Relaxed crystal structures

SrCaN (R3m), relaxed in r2SCAN:
{"group": "R3m", "cell": {"a": 3.709, "c": 20.178}, "sites": [["Ca", "3a", 0, 0, 0.2735], ["Sr", "3a", 0, 0, 0.7362], ["N", "3a", 0, 0, -0.0003]]}

LiCa2MgN2 (R3m), relaxed in r2SCAN:
{"group": "R3m", "cell": {"a": 3.546, "c": 28.091}, "sites": [["Ca", "3a", 0, 0, 0.096], ["Ca", "3a", 0, 0, 0.9037], ["Li", "3a", 0, 0, 0.366], ["Mg", "3a", 0, 0, 0.6479], ["N", "3a", 0, 0, 0.7216], ["N", "3a", 0, 0, 0.283]]}

CaMgN (R-3m), relaxed in r2SCAN:
{"group": "R-3m", "cell": {"a": 3.578, "c": 27.849}, "sites": [["Ca", "6c", 0, 0, 0.1087], ["Mg", "6c", 0, 0, 0.3637], ["N", "6c", 0, 0, 0.283]]}

Li2CaN (P3m1), relaxed in r2SCAN:
{"group": "P3m1", "cell": {"a": 3.605, "c": 6.369}, "sites": [["N", "1a", 0, 0, 0], ["Li", "1a", 0, 0, 0.3049], ["Li", "1c", "2/3", "1/3", 0.0915], ["Ca", "1b", "1/3", "2/3", 0.8247]]}

Li3Ca2N2 (R-3m), relaxed in r2SCAN:
{"group": "R-3m", "cell": {"a": 3.617, "c": 30.387}, "sites": [["Li", "3a", 0, 0, 0], ["Li", "6c", 0, 0, 0.3791], ["Ca", "6c", 0, 0, 0.2317], ["N", "6c", 0, 0, 0.0631]]}

Ca2BN2 (R-3m), relaxed in r2SCAN:
{"group": "R-3m", "cell": {"a": 3.794, "c": 25.143}, "sites": [["B", "3a", 0, 0, 0], ["N", "6c", 0, 0, 0.0533], ["Ca", "6c", 0, 0, 0.2473]]}

Ca2BN2 (R-3m), relaxed in PBEsol:
{"group": "R-3m", "cell": {"a": 3.765, "c": 24.828}, "sites": [["B", "3a", 0, 0, 0], ["N", "6c", 0, 0, 0.0542], ["Ca", "6c", 0, 0, 0.2464]]}

Ca4YScN4 (P-3m1), relaxed in r2SCAN:
{"group": "P-3m1", "cell": {"a": 3.454, "c": 18.32}, "sites": [["Sc", "1a", 0, 0, 0], ["Y", "1b", 0, 0, 0.5], ["N", "2d", "1/3", "2/3", 0.0692], ["N", "2d", "1/3", "2/3", 0.5775], ["Ca", "2d", "1/3", "2/3", 0.8621], ["Ca", "2d", "1/3", "2/3", 0.3531]]}

Ca10Sc2N7 (P-3m1), relaxed in PBEsol:
{"group": "P-3m1", "cell": {"a": 3.44, "c": 36.94}, "sites": [["N", "1a", 0, 0, 0], ["Ca", "2d", "1/3", "2/3", 0.0344], ["Ca", "2c", 0, 0, 0.1388], ["N", "2d", "1/3", "2/3", 0.1728], ["Sc", "2d", "1/3", "2/3", 0.7933], ["N", "2c", 0, 0, 0.2407], ["Ca", "2d", "1/3", "2/3", 0.2746], ["Ca", "2c", 0, 0, 0.3791], ["N", "2d", "1/3", "2/3", 0.4134], ["Ca", "2d", "1/3", "2/3", 0.5522]]}

Ca10Sc2N7 (P-3m1), relaxed in r2SCAN:
{"group": "P-3m1", "cell": {"a": 3.471, "c": 37.418}, "sites": [["N", "1a", 0, 0, 0], ["Ca", "2d", "1/3", "2/3", 0.0339], ["Ca", "2c", 0, 0, 0.1394], ["N", "2d", "1/3", "2/3", 0.1729], ["Sc", "2d", "1/3", "2/3", 0.7933], ["N", "2c", 0, 0, 0.2405], ["Ca", "2d", "1/3", "2/3", 0.274], ["Ca", "2c", 0, 0, 0.3794], ["N", "2d", "1/3", "2/3", 0.4134], ["Ca", "2d", "1/3", "2/3", 0.5527]]}

Ca4YScN4 (P2/m), relaxed in r2SCAN:
{"group": "P2/m", "cell": {"a": 9.165, "b": 3.455, "c": 5.984, "beta": 90.01}, "sites": [["Sc", "1a", 0, 0, 0], ["Y", "1f", 0, 0.5, 0.5], ["N", "2m", 0.1491, 0, 0.3274], ["N", "2n", 0.1442, 0.5, 0.8401], ["Ca", "2m", 0.284, 0, 0.6703], ["Ca", "2n", 0.2858, 0.5, 0.1644]]}

Ca4YScN4 (P3m1), relaxed in r2SCAN:
{"group": "P3m1", "cell": {"a": 3.454, "c": 18.31}, "sites": [["N", "1a", 0, 0, 0], ["Sc", "1b", "1/3", "2/3", 0.069], ["N", "1c", "2/3", "1/3", 0.1382], ["Ca", "1a", 0, 0, 0.207], ["Ca", "1c", "2/3", "1/3", 0.4221], ["N", "1a", 0, 0, 0.4917], ["Ca", "1b", "1/3", "2/3", 0.5613], ["Ca", "1a", 0, 0, 0.7764], ["N", "1b", "1/3", "2/3", 0.8457], ["Y", "1c", "2/3", "1/3", 0.9234]]}

Ca4YScN4 (R3m), relaxed in r2SCAN:
{"group": "R3m", "cell": {"a": 3.544, "c": 55.671}, "sites": [["Sc", "3a", 0, 0, 0.6539], ["Y", "3a", 0, 0, 0.495], ["N", "3a", 0, 0, 0.3017], ["N", "3a", 0, 0, 0.6882], ["N", "3a", 0, 0, 0.136], ["N", "3a", 0, 0, 0.8531], ["Ca", "3a", 0, 0, 0.0384], ["Ca", "3a", 0, 0, 0.943], ["Ca", "3a", 0, 0, 0.7807], ["Ca", "3a", 0, 0, 0.2094]]}
